Relaxed structures: P-3m1 Ag2F(01-11) on I-4 Ni3P(110)

6 cells of Ag2F(01-11) on 4 of Ni3P(110), with [2-1-10] along [001]; the film is strained by −0.2% and −3.1% in the plane and +1.9% along its normal. The learned potential PET-MAD placed the film on the substrate, for up to three pairs of terminations. DFT then relaxed up to 6 Å on each side of the interface, with the rest of the substrate held and the rest of the film rigid, and the same atoms of each slab alone.

The strained slab of P-3m1 Ag2F(01-11) alone (60 Ag and 30 F atoms), relaxed in r2SCAN+rVV10:
90
Lattice="-8.6339 0 0 0 -12.5079 0 0 0 23.04" pbc="T T F"
F -8.409 -8.876 6.589
F -5.531 -8.876 6.588
F -2.653 -8.877 6.588
F -6.969 -2.622 6.588
F -4.091 -2.623 6.587
F -1.213 -2.622 6.588
Ag -6.969 -6.945 6.749
Ag -4.091 -6.945 6.75
Ag -1.214 -6.945 6.749
Ag -8.407 -0.691 6.749
Ag -5.529 -0.692 6.749
Ag -2.651 -0.691 6.75
Ag -6.97 -10.78 6.808
Ag -4.092 -10.781 6.809
Ag -1.214 -10.78 6.809
Ag -8.409 -4.526 6.808
Ag -5.531 -4.526 6.809
Ag -2.653 -4.527 6.808
Ag -8.407 -7.914 9.109
Ag -5.529 -7.914 9.109
Ag -2.651 -7.914 9.109
Ag -6.967 -1.66 9.11
Ag -4.089 -1.66 9.109
Ag -1.211 -1.66 9.109
Ag -8.407 -11.773 9.182
Ag -5.529 -11.772 9.182
Ag -2.651 -11.773 9.183
F -6.968 -9.826 9.16
F -4.09 -9.825 9.16
F -1.212 -9.826 9.16
Ag -6.968 -5.519 9.183
Ag -4.09 -5.519 9.183
Ag -1.212 -5.518 9.182
F -8.407 -3.572 9.16
F -5.529 -3.571 9.16
F -2.651 -3.571 9.16
F -8.404 -10.861 11.534
F -5.526 -10.861 11.534
F -2.648 -10.861 11.534
Ag -6.965 -8.919 11.487
Ag -4.088 -8.919 11.487
Ag -1.21 -8.919 11.487
F -6.965 -4.607 11.534
F -4.087 -4.607 11.534
F -1.209 -4.607 11.534
Ag -8.405 -2.665 11.487
Ag -5.527 -2.665 11.487
Ag -2.649 -2.665 11.487
Ag -8.405 -6.548 11.58
Ag -5.527 -6.548 11.58
Ag -2.649 -6.548 11.58
Ag -6.965 -0.294 11.58
Ag -4.088 -0.294 11.58
Ag -1.21 -0.294 11.58
F -6.961 -11.932 13.906
F -4.083 -11.932 13.906
F -1.205 -11.932 13.906
Ag -8.41 -9.98 13.881
Ag -5.532 -9.98 13.881
Ag -2.654 -9.98 13.881
F -8.4 -5.678 13.906
F -5.522 -5.678 13.906
F -2.644 -5.678 13.906
Ag -6.971 -3.726 13.881
Ag -4.093 -3.726 13.881
Ag -1.215 -3.726 13.881
Ag -6.965 -7.577 13.965
Ag -4.087 -7.577 13.965
Ag -1.209 -7.577 13.965
Ag -8.404 -1.323 13.965
Ag -5.526 -1.323 13.965
Ag -2.648 -1.323 13.965
Ag -6.972 -10.963 16.282
Ag -4.094 -10.963 16.282
Ag -1.216 -10.963 16.282
Ag -8.405 -8.545 16.333
Ag -5.527 -8.545 16.333
Ag -2.649 -8.545 16.333
Ag -8.411 -4.709 16.282
Ag -5.533 -4.709 16.282
Ag -2.655 -4.709 16.282
Ag -6.966 -2.291 16.333
Ag -4.088 -2.291 16.333
Ag -1.21 -2.291 16.333
F -6.96 -6.621 16.514
F -4.082 -6.621 16.514
F -1.204 -6.621 16.514
F -8.399 -0.367 16.514
F -5.521 -0.367 16.514
F -2.643 -0.367 16.514
